Relaxed point defects in DyScS3 (Pnma)

Each is one defect in a periodic cell, named by the atoms that it adds and removes. Nearby atoms may have rearranged, and its site needn't be the most stable one. Unless it was free, the lattice is the bulk crystal's, which may come from another functional.

Sc in place of one S atom (Dy16S47Sc17, charge +1, atomic moments summing to 1.5 μB), loosely relaxed in r2SCAN+rVV10:
80
Lattice="0 0 12.668 -6.9903 -9.4556 6.334 6.9903 -9.4556 6.334" pbc="T T T"
S 2.226 -5.399 4.258
S 0.363 -2.484 4.267
S -1.307 -5.493 5.225
Dy 0.719 -7.17 5.956
Sc -3.459 -4.687 6.295
Sc -3.51 -9.508 6.397
Sc 3.47 -4.73 6.351
Dy -0.713 -2.292 6.735
S -3.796 -7.052 7.217
S 3.181 -7.139 7.162
S 1.33 -3.955 7.45
S 1.224 -10.216 7.479
S -5.706 -10.177 7.664
S 4.629 -10.216 8.391
S -2.173 -4.105 8.432
S -0.069 -7.061 8.517
S -2.572 -9.737 8.768
Sc -4.947 -8.151 9.232
Dy -4.226 -11.913 9.318
Dy 2.731 -11.944 9.295
Sc -0.045 -14.108 9.495
Sc -0.037 -9.422 9.542
Sc 0.131 -4.688 9.507
Sc 6.664 -9.761 9.675
Dy 4.174 -7.062 9.71
Dy -2.359 -6.817 9.738
S 0.399 -2.319 10.399
S 2.243 -14.767 10.542
S 0.306 -11.777 10.484
S 2.195 -8.724 10.641
S 2.271 -5.362 10.651
S -1.306 -14.792 11.572
S 5.631 -8.71 11.63
S -1.238 -8.597 11.595
S -1.169 -5.213 11.634
S -3.165 -11.793 11.789
S 3.861 -11.791 11.797
Dy 0.71 -16.442 12.306
Sc -3.476 -9.38 12.525
Dy 0.764 -7.003 12.484
Sc 3.461 -9.401 12.691
Sc -3.5 -4.798 12.652
Dy -0.754 -2.4 12.85
Dy -0.724 -11.924 12.989
S -3.802 -7.107 13.632
S 1.261 -10.154 13.741
S -5.725 -9.971 13.723
S 3.19 -7.062 13.698
S 1.301 -13.619 13.762
S 1.268 -4.076 13.787
S -2.214 -10.105 14.655
S -2.212 -4.079 14.709
S -2.211 -13.616 14.777
S 4.783 -10.07 14.773
S -0.309 -16.704 14.87
S -0.325 -7.128 14.977
Dy -4.155 -11.773 15.522
Dy 2.815 -11.802 15.453
Sc 0.052 -14.341 15.845
Sc -0.033 -9.507 15.799
Sc -0.036 -4.756 15.834
Dy -2.788 -7.134 16.123
Dy 4.188 -7.18 16.236
S 0.369 -11.925 16.6
S 2.191 -15.28 16.928
S 2.179 -8.88 16.92
S -4.791 -8.768 17.022
S -1.254 -14.855 17.926
S 3.779 -11.898 17.994
S -1.272 -8.946 17.964
S 5.724 -8.859 17.995
S -3.175 -11.811 18.085
Dy 0.678 -16.621 18.938
Dy -0.632 -11.889 19.045
Sc 3.423 -9.567 18.989
Sc -3.453 -14.174 19.055
S 1.268 -13.603 20.058
S -2.12 -13.295 21.003
S -0.372 -16.504 21.415
Sc 0.016 -18.881 22.199

Sc in place of one S atom (Dy16S47Sc17, charge +3, atomic moments summing to 1.2 μB), relaxed in r2SCAN+rVV10:
80
Lattice="0 0 12.668 -6.9903 -9.4556 6.334 6.9903 -9.4556 6.334" pbc="T T T"
S 2.231 -5.356 4.246
S 0.364 -2.438 4.242
S -1.291 -5.437 5.243
Dy 0.72 -7.133 5.928
Sc -3.482 -9.503 6.382
Sc 3.464 -4.721 6.356
Dy -0.697 -2.294 6.71
S 3.188 -7.154 7.114
S -3.837 -7.043 7.152
S 1.35 -3.927 7.448
S 1.183 -10.27 7.505
S -5.726 -10.189 7.629
S 4.597 -10.286 8.359
S -2.163 -4.098 8.42
S -0.032 -7.055 8.502
S -2.704 -9.612 8.871
Sc -4.985 -8.162 9.09
Dy 2.718 -12.004 9.289
Dy -4.235 -11.911 9.322
Sc -0.073 -14.055 9.534
Sc 0.166 -4.678 9.489
Sc 0.006 -0.01 9.543
Sc 6.592 -9.778 9.589
Sc -0.025 -9.405 9.58
Dy -2.354 -6.722 9.591
Dy 4.159 -6.995 9.666
S 0.401 -2.325 10.389
S 2.238 -14.734 10.533
S 0.315 -11.745 10.518
S 2.176 -8.65 10.635
S 2.299 -5.294 10.652
S -1.303 -14.751 11.608
S 5.655 -8.654 11.554
S -1.299 -8.515 11.58
S -1.167 -5.2 11.595
S -3.143 -11.769 11.807
S 3.865 -11.76 11.784
Dy 0.679 -16.472 12.175
Dy 0.756 -6.968 12.517
Sc 3.529 -14.108 12.605
Sc -3.478 -4.859 12.646
Sc -3.386 -9.426 12.715
Sc 3.475 -9.36 12.657
Dy -0.788 -2.439 12.803
Dy -0.681 -11.97 13.025
S 1.261 -10.121 13.709
S -5.74 -9.916 13.682
S -3.818 -7.141 13.685
S 3.21 -7.049 13.723
S 1.349 -13.626 13.804
S 1.262 -4.082 13.774
S -2.193 -10.187 14.715
S 4.81 -10.048 14.722
S -2.225 -4.132 14.694
S -0.315 -16.726 14.809
S -2.198 -13.677 14.805
S -0.329 -7.132 15.01
Dy 2.839 -11.746 15.416
Dy -4.126 -11.859 15.627
Sc 0.082 -14.372 15.844
Sc -0.001 -9.508 15.798
Sc -0.038 -4.742 15.828
Dy -2.782 -7.1 16.177
Dy 4.168 -7.169 16.289
S 0.397 -11.954 16.555
S 2.177 -8.891 16.909
S 2.177 -15.521 16.982
S -4.77 -8.808 17
S -1.228 -14.816 17.946
S 3.723 -11.946 17.986
S -1.258 -8.927 17.961
S 5.697 -8.911 17.996
S -3.146 -11.814 18.15
Dy -0.578 -11.998 18.994
Sc 3.37 -9.605 18.982
Dy 0.608 -16.566 19.107
Sc -3.444 -14.181 19.09
S 1.266 -13.705 20.058
S -2.117 -13.254 21.024
S -0.34 -16.494 21.579

Sc in place of one S atom (Dy16S47Sc17, charge +5), loosely relaxed in r2SCAN+rVV10:
80
Lattice="0 0 12.668 -6.9903 -9.4556 6.334 6.9903 -9.4556 6.334" pbc="T T T"
S 2.234 -5.319 4.24
S 0.376 -2.376 4.221
S -1.282 -5.389 5.255
Dy 0.719 -7.106 5.909
Sc 3.464 -4.702 6.357
Dy -0.695 -2.309 6.698
S 3.191 -7.157 7.072
S -3.839 -7.036 7.1
S 1.164 -10.284 7.515
S 1.363 -3.907 7.451
S -5.764 -10.186 7.656
S 4.523 -10.324 8.317
S -2.181 -4.117 8.436
S -0.063 -7.058 8.494
Sc -5.036 -8.1 8.872
S -2.845 -9.53 8.966
Dy -4.225 -11.965 9.322
Dy 2.697 -12.041 9.286
Sc 6.441 -9.819 9.529
Sc 0.177 -4.654 9.469
Sc 0.009 -0.038 9.525
Sc -0.084 -14.027 9.569
Sc 0.032 -9.397 9.611
Dy 4.13 -6.952 9.64
Dy -2.294 -6.762 9.698
S 0.414 -2.329 10.386
S 2.247 -14.722 10.539
S 0.321 -11.734 10.531
S 2.187 -8.61 10.637
S 2.299 -5.257 10.652
S 5.692 -8.619 11.498
S -1.3 -14.727 11.638
S -1.264 -8.532 11.611
S -1.158 -5.21 11.593
S -3.132 -11.754 11.809
S 3.881 -11.728 11.751
Dy 0.649 -16.499 12.066
Sc 3.528 -14.046 12.59
Sc 3.494 -9.34 12.648
Dy 0.776 -6.957 12.556
Sc -3.469 -4.873 12.683
Sc -3.336 -9.439 12.787
Dy -0.812 -2.452 12.767
Dy -0.66 -11.978 13.036
S -5.756 -9.863 13.607
S 1.276 -10.103 13.698
S -3.814 -7.146 13.702
S 3.242 -7.047 13.743
S 1.377 -13.621 13.834
S 1.257 -4.081 13.762
S 4.836 -10.05 14.689
S -2.225 -4.146 14.687
S -0.344 -16.765 14.762
S -2.181 -13.707 14.816
S -2.174 -10.231 14.752
S -0.32 -7.122 15.036
Dy 2.849 -11.721 15.412
Dy -4.091 -11.902 15.69
Sc 0.083 -14.363 15.848
Sc 0.011 -9.505 15.79
Sc -0.03 -4.725 15.827
Dy -2.769 -7.078 16.189
Dy 4.161 -7.157 16.327
S 0.398 -11.96 16.543
S 2.175 -8.885 16.887
S 2.151 -15.714 16.971
S -4.739 -8.842 16.983
S -1.217 -14.813 17.949
S 3.689 -11.983 17.987
S 5.686 -8.961 17.983
S -1.253 -8.907 17.966
S -3.139 -11.817 18.209
Sc 3.322 -9.623 18.945
Dy -0.55 -12.027 18.985
Sc -3.441 -9.509 19.01
Sc -3.43 -14.2 19.106
Dy 0.566 -16.534 19.231
S 1.262 -13.751 20.058
S -2.096 -13.25 21.025
S -0.311 -16.491 21.704

Sc in place of one S atom (Dy16S47Sc17, charge -1, atomic moments summing to 1.3 μB), loosely relaxed in r2SCAN+rVV10:
80
Lattice="0 0 12.668 -6.9903 -9.4556 6.334 6.9903 -9.4556 6.334" pbc="T T T"
S 2.212 -5.427 4.266
S 0.338 -2.499 4.265
S -1.303 -5.519 5.228
Dy 0.729 -7.204 5.958
Sc -3.451 -4.71 6.307
Sc 3.462 -4.733 6.346
Sc -3.525 -9.486 6.416
Dy -0.71 -2.289 6.739
S 3.185 -7.14 7.175
S -3.797 -7.049 7.251
S 1.337 -3.949 7.449
S 1.235 -10.217 7.474
S -5.711 -10.16 7.609
S 4.655 -10.214 8.403
S -2.17 -4.098 8.425
S -0.048 -7.069 8.504
S -2.559 -9.724 8.765
Dy 2.732 -11.937 9.294
Dy -4.26 -11.848 9.31
Sc -4.92 -8.19 9.288
Sc -0.045 -14.112 9.48
Sc -0.055 -9.418 9.527
Sc 0.12 -4.704 9.514
Sc 6.739 -9.724 9.68
Dy 4.191 -7.086 9.72
Dy -2.352 -6.74 9.704
S 0.393 -2.314 10.417
S 2.236 -14.756 10.543
S 0.3 -11.774 10.484
S 2.193 -8.734 10.636
S 2.28 -5.375 10.66
S -1.303 -14.793 11.569
S 5.625 -8.72 11.64
S -1.241 -8.568 11.576
S -1.165 -5.196 11.653
S -3.162 -11.802 11.776
S 3.857 -11.797 11.804
Dy 0.728 -16.426 12.336
Sc -3.5 -9.365 12.452
Dy 0.763 -7.001 12.473
Sc -3.502 -4.816 12.624
Sc 3.46 -9.399 12.686
Dy -0.751 -2.411 12.889
Dy -0.738 -11.926 12.993
S -3.808 -7.114 13.637
S 1.264 -10.168 13.733
S -5.717 -9.978 13.721
S 3.181 -7.063 13.713
S 1.299 -13.621 13.76
S 1.279 -4.077 13.801
S -2.227 -10.106 14.631
S -2.223 -4.084 14.724
S -2.215 -13.614 14.773
S 4.772 -10.077 14.778
S -0.299 -16.708 14.88
S -0.322 -7.134 14.979
Dy -4.173 -11.775 15.516
Dy 2.807 -11.814 15.474
Sc -0.047 -9.526 15.786
Sc -0.04 -4.751 15.842
Sc 0.067 -14.363 15.851
Sc -6.966 -9.426 15.86
Dy -2.796 -7.124 16.116
Dy 4.185 -7.187 16.246
S 0.361 -11.929 16.609
S 2.189 -15.284 16.928
S 2.178 -8.904 16.919
S -4.799 -8.74 17.018
S -1.257 -14.857 17.926
S -1.271 -8.955 17.944
S 3.794 -11.897 18.003
S 5.726 -8.844 17.985
S -3.179 -11.807 18.085
Dy 0.692 -16.626 18.909
Sc 3.447 -9.573 19.003
Sc -3.456 -14.17 19.06
Dy -0.644 -11.882 19.058
S 1.274 -13.584 20.056
S -2.131 -13.268 21.012
S -0.397 -16.509 21.39

Sc in place of one S atom (Dy16S47Sc17, charge -3), loosely relaxed in r2SCAN+rVV10:
80
Lattice="0 0 12.668 -6.9903 -9.4556 6.334 6.9903 -9.4556 6.334" pbc="T T T"
S 2.214 -5.459 4.271
S 0.341 -2.531 4.293
S -1.296 -5.551 5.226
Dy 0.74 -7.246 5.959
Sc -3.429 -4.723 6.295
Sc 3.457 -4.735 6.347
Sc -3.526 -9.476 6.44
Dy -0.72 -2.25 6.751
S 3.188 -7.142 7.191
S -3.759 -7.028 7.27
S 1.321 -3.947 7.444
S 1.248 -10.194 7.479
S -5.709 -10.186 7.656
S 4.666 -10.243 8.409
S -2.163 -4.07 8.428
S -0.047 -7.052 8.495
S -2.572 -9.704 8.788
Sc -4.931 -8.154 9.221
Dy 2.719 -11.953 9.295
Dy -4.265 -11.856 9.305
Sc -0.034 -14.123 9.473
Sc -0.054 -9.412 9.524
Sc 0.112 -4.688 9.525
Sc 6.732 -9.758 9.693
Dy 4.196 -7.094 9.747
Dy -2.33 -6.746 9.711
S 0.411 -2.297 10.433
S 2.253 -14.727 10.512
S 0.291 -11.772 10.491
S 2.193 -8.728 10.646
S 2.274 -5.376 10.652
S -1.319 -14.796 11.558
S -1.256 -8.555 11.567
S 5.625 -8.76 11.65
S -1.167 -5.188 11.664
S -3.159 -11.809 11.764
S 3.858 -11.794 11.811
Dy 0.764 -16.349 12.352
Sc -3.523 -9.38 12.43
Dy 0.768 -6.999 12.464
Sc -3.512 -4.803 12.62
Sc 3.45 -9.401 12.711
Dy -0.762 -2.413 12.904
Dy -0.746 -11.947 13.006
S -3.825 -7.112 13.634
S 1.237 -10.156 13.718
S -5.709 -9.977 13.742
S 3.17 -7.059 13.717
S 1.298 -13.637 13.752
S 1.269 -4.087 13.79
S -2.24 -10.111 14.621
S -2.225 -4.088 14.727
S -2.211 -13.619 14.773
S 4.777 -10.057 14.807
S -0.31 -16.737 14.883
S -0.345 -7.147 14.936
Dy 2.796 -11.791 15.45
Dy -4.179 -11.79 15.495
Sc -0.056 -9.544 15.801
Sc -0.032 -4.774 15.841
Sc 0.066 -14.381 15.854
Dy -2.79 -7.13 16.118
Dy 4.21 -7.206 16.244
S 0.377 -11.948 16.633
S 2.21 -15.303 16.911
S 2.186 -8.916 16.906
S -4.803 -8.699 17.049
S -1.277 -14.895 17.923
S 3.802 -11.895 17.974
S -1.275 -8.981 17.96
S 5.748 -8.815 18.008
S -3.187 -11.798 18.057
Dy 0.689 -16.648 18.869
Sc 3.469 -9.577 18.999
Sc -3.455 -14.153 19.057
Dy -0.661 -11.823 19.064
S 1.268 -13.548 20.027
S -2.125 -13.247 21.003
S -0.408 -16.504 21.328
Sc 0.036 -18.85 22.224

Sc in place of one S atom (Dy16S47Sc17, charge +2, atomic moments summing to 0.8 μB), loosely relaxed in r2SCAN+rVV10:
80
Lattice="0 0 12.668 -6.9903 -9.4556 6.334 6.9903 -9.4556 6.334" pbc="T T T"
S 2.224 -5.387 4.254
S 0.361 -2.472 4.251
S -1.3 -5.48 5.23
Dy 0.726 -7.161 5.949
Sc -3.498 -9.515 6.381
Sc 3.468 -4.735 6.352
Dy -0.71 -2.281 6.72
S -3.817 -7.054 7.2
S 3.191 -7.142 7.156
S 1.336 -3.94 7.444
S 1.209 -10.217 7.491
S -5.704 -10.177 7.659
S 4.615 -10.226 8.388
S -2.168 -4.098 8.424
S -0.037 -7.046 8.516
S -2.609 -9.701 8.788
Sc -4.936 -8.169 9.195
Dy 2.72 -11.955 9.298
Dy -4.222 -11.92 9.323
Sc -0.057 -14.09 9.501
Sc 0.164 -4.662 9.507
Sc 6.64 -9.771 9.647
Sc -0.042 -9.415 9.557
Dy -2.339 -6.722 9.646
Dy 4.17 -7.058 9.705
S 0.415 -2.312 10.409
S 2.235 -14.759 10.543
S 0.297 -11.764 10.493
S 2.179 -8.705 10.643
S 2.282 -5.35 10.649
S -1.305 -14.781 11.58
S 5.641 -8.727 11.618
S -1.288 -8.53 11.562
S -1.167 -5.189 11.618
S -3.159 -11.789 11.798
S 3.852 -11.783 11.799
Dy 0.693 -16.451 12.262
Dy 0.752 -6.985 12.49
Sc 3.529 -14.13 12.615
Sc -3.446 -9.401 12.593
Sc 3.45 -9.388 12.688
Sc -3.496 -4.823 12.656
Dy -0.763 -2.415 12.834
Dy -0.709 -11.953 13.008
S -3.813 -7.122 13.648
S 1.257 -10.155 13.732
S -5.718 -9.965 13.72
S 3.187 -7.058 13.704
S 1.32 -13.628 13.782
S 1.268 -4.077 13.78
S -2.199 -10.132 14.668
S -2.223 -4.093 14.705
S -2.207 -13.639 14.785
S 4.784 -10.063 14.763
S -0.296 -16.723 14.872
S -0.327 -7.134 14.987
Dy -4.14 -11.788 15.543
Dy 2.818 -11.783 15.458
Sc 0.058 -14.35 15.847
Sc -0.021 -9.514 15.799
Sc -0.037 -4.755 15.826
Dy -2.79 -7.118 16.137
Dy 4.174 -7.178 16.244
S 0.375 -11.94 16.597
S 2.186 -15.362 16.949
S 2.177 -8.885 16.915
S -4.789 -8.774 17.014
S -1.246 -14.865 17.929
S 3.76 -11.91 18.007
S -1.263 -8.943 17.961
S 5.718 -8.876 17.997
S -3.16 -11.816 18.095
Dy 0.655 -16.627 18.984
Dy -0.613 -11.911 19.041
Sc 3.406 -9.57 18.986
Sc -3.449 -14.179 19.06
S 1.272 -13.623 20.06
S -2.12 -13.289 21.003
S -0.365 -16.502 21.46
Sc 0.01 -18.895 22.201

Sc in place of one S atom (Dy16S47Sc17, charge +4, atomic moments summing to 0.6 μB), loosely relaxed in r2SCAN+rVV10:
80
Lattice="0 0 12.668 -6.9903 -9.4556 6.334 6.9903 -9.4556 6.334" pbc="T T T"
S 2.233 -5.347 4.244
S 0.373 -2.445 4.262
S -1.292 -5.436 5.245
Dy 0.723 -7.129 5.922
Sc 3.466 -4.719 6.355
Dy -0.699 -2.302 6.725
S 3.186 -7.151 7.105
S -3.847 -7.047 7.136
S 1.176 -10.272 7.509
S 1.354 -3.927 7.45
S -5.75 -10.199 7.62
S 4.593 -10.282 8.346
S -2.174 -4.121 8.435
S -0.049 -7.055 8.506
S -2.776 -9.56 8.924
Sc -5.066 -8.142 8.976
Dy 2.726 -11.999 9.293
Dy -4.248 -11.927 9.332
Sc -0.078 -14.036 9.534
Sc 0.184 -4.651 9.49
Sc 0.005 -0.013 9.542
Sc 6.565 -9.811 9.618
Sc -0.001 -9.416 9.592
Dy 4.147 -6.991 9.661
Dy -2.3 -6.764 9.666
S 0.408 -2.322 10.391
S 2.246 -14.724 10.527
S 0.327 -11.744 10.526
S 2.181 -8.65 10.632
S 2.297 -5.29 10.653
S -1.308 -14.734 11.603
S 5.664 -8.636 11.556
S -1.278 -8.536 11.599
S -1.161 -5.218 11.592
S -3.143 -11.764 11.813
S 3.875 -11.746 11.78
Dy 0.661 -16.467 12.122
Dy 0.774 -6.975 12.533
Sc 3.533 -14.085 12.594
Sc -3.369 -9.437 12.744
Sc 3.481 -9.35 12.66
Sc -3.477 -4.848 12.67
Dy -0.793 -2.429 12.8
Dy -0.674 -11.97 13.03
S 1.266 -10.114 13.703
S -5.741 -9.902 13.664
S -3.815 -7.141 13.672
S 3.228 -7.043 13.732
S 1.356 -13.629 13.804
S 1.26 -4.082 13.771
S -2.181 -10.192 14.728
S 4.819 -10.046 14.718
S -2.223 -4.133 14.686
S -0.346 -16.737 14.768
S -2.198 -13.683 14.808
S -0.323 -7.132 15.016
Dy 2.845 -11.741 15.41
Dy -4.116 -11.856 15.633
Sc 0.072 -14.366 15.832
Sc 0.012 -9.506 15.797
Sc -0.033 -4.744 15.828
Dy -2.776 -7.098 16.171
Dy 4.162 -7.17 16.303
S 0.398 -11.959 16.537
S 2.176 -8.89 16.908
S 2.171 -15.598 16.953
S -4.758 -8.814 16.994
S -1.224 -14.812 17.941
S 3.718 -11.955 17.983
S -1.254 -8.932 17.967
S 5.694 -8.922 17.99
S -3.147 -11.814 18.156
Dy -0.569 -11.999 18.975
Sc 3.358 -9.608 18.978
Sc -3.474 -9.512 19.032
Dy 0.587 -16.554 19.147
Sc -3.438 -14.184 19.096
S 1.266 -13.714 20.046
S -2.111 -13.226 21.017
S -0.328 -16.486 21.622

Sc in place of one S atom (Dy16S47Sc17, charge -2, atomic moments summing to 0.7 μB), loosely relaxed in r2SCAN+rVV10:
80
Lattice="0 0 12.668 -6.9903 -9.4556 6.334 6.9903 -9.4556 6.334" pbc="T T T"
S 2.211 -5.437 4.266
S 0.339 -2.504 4.275
S -1.298 -5.519 5.226
Dy 0.731 -7.213 5.95
Sc -3.441 -4.715 6.306
Sc 3.457 -4.737 6.347
Sc -3.522 -9.483 6.421
Dy -0.712 -2.278 6.745
S 3.175 -7.143 7.188
S -3.781 -7.048 7.26
S 1.235 -10.232 7.473
S 1.332 -3.946 7.45
S -5.706 -10.161 7.615
S 4.655 -10.219 8.411
S -2.167 -4.091 8.427
S -0.05 -7.069 8.495
S -2.559 -9.739 8.767
Dy -4.262 -11.857 9.301
Dy 2.726 -11.943 9.298
Sc -4.923 -8.179 9.28
Sc -0.041 -14.119 9.49
Sc -0.061 -9.425 9.515
Sc 0.12 -4.703 9.519
Sc 6.744 -9.725 9.688
Dy 4.193 -7.092 9.731
Dy -2.348 -6.739 9.705
S 0.396 -2.31 10.422
S 2.246 -14.739 10.534
S 0.296 -11.774 10.491
S 2.191 -8.735 10.637
S 2.278 -5.377 10.658
S -1.306 -14.794 11.581
S 5.621 -8.718 11.644
S -1.239 -8.562 11.566
S -1.166 -5.193 11.655
S -3.164 -11.813 11.775
S 3.861 -11.793 11.809
Dy 0.746 -16.395 12.347
Sc -3.507 -9.371 12.427
Dy 0.767 -6.997 12.465
Sc -3.508 -4.809 12.62
Sc 3.457 -9.398 12.694
Dy -0.756 -2.399 12.897
Dy -0.745 -11.944 12.999
S -3.805 -7.116 13.629
S 1.258 -10.173 13.729
S -5.714 -9.974 13.724
S 3.172 -7.064 13.721
S 1.299 -13.635 13.758
S 1.271 -4.077 13.794
S -2.228 -10.113 14.618
S -2.224 -4.081 14.723
S -2.222 -13.619 14.777
S 4.772 -10.075 14.787
S -0.303 -16.717 14.885
S -0.325 -7.136 14.965
Dy -4.176 -11.773 15.508
Dy 2.804 -11.813 15.47
Sc -0.051 -9.528 15.786
Sc -0.037 -4.747 15.837
Sc 0.06 -14.368 15.852
Dy -2.792 -7.115 16.112
Dy 4.195 -7.189 16.249
S 0.359 -11.929 16.607
S 2.193 -15.274 16.918
S 2.181 -8.908 16.916
S -4.797 -8.72 17.024
S -1.26 -14.851 17.935
S -1.278 -8.95 17.934
S 3.801 -11.893 17.993
S 5.734 -8.835 17.992
S -3.183 -11.801 18.075
Dy 0.695 -16.619 18.899
Sc 3.453 -9.576 19.006
Sc -3.459 -14.162 19.069
Dy -0.652 -11.91 19.062
S 1.281 -13.585 20.051
S -2.128 -13.272 21.017
S -0.402 -16.51 21.37
Sc 0.028 -18.869 22.203
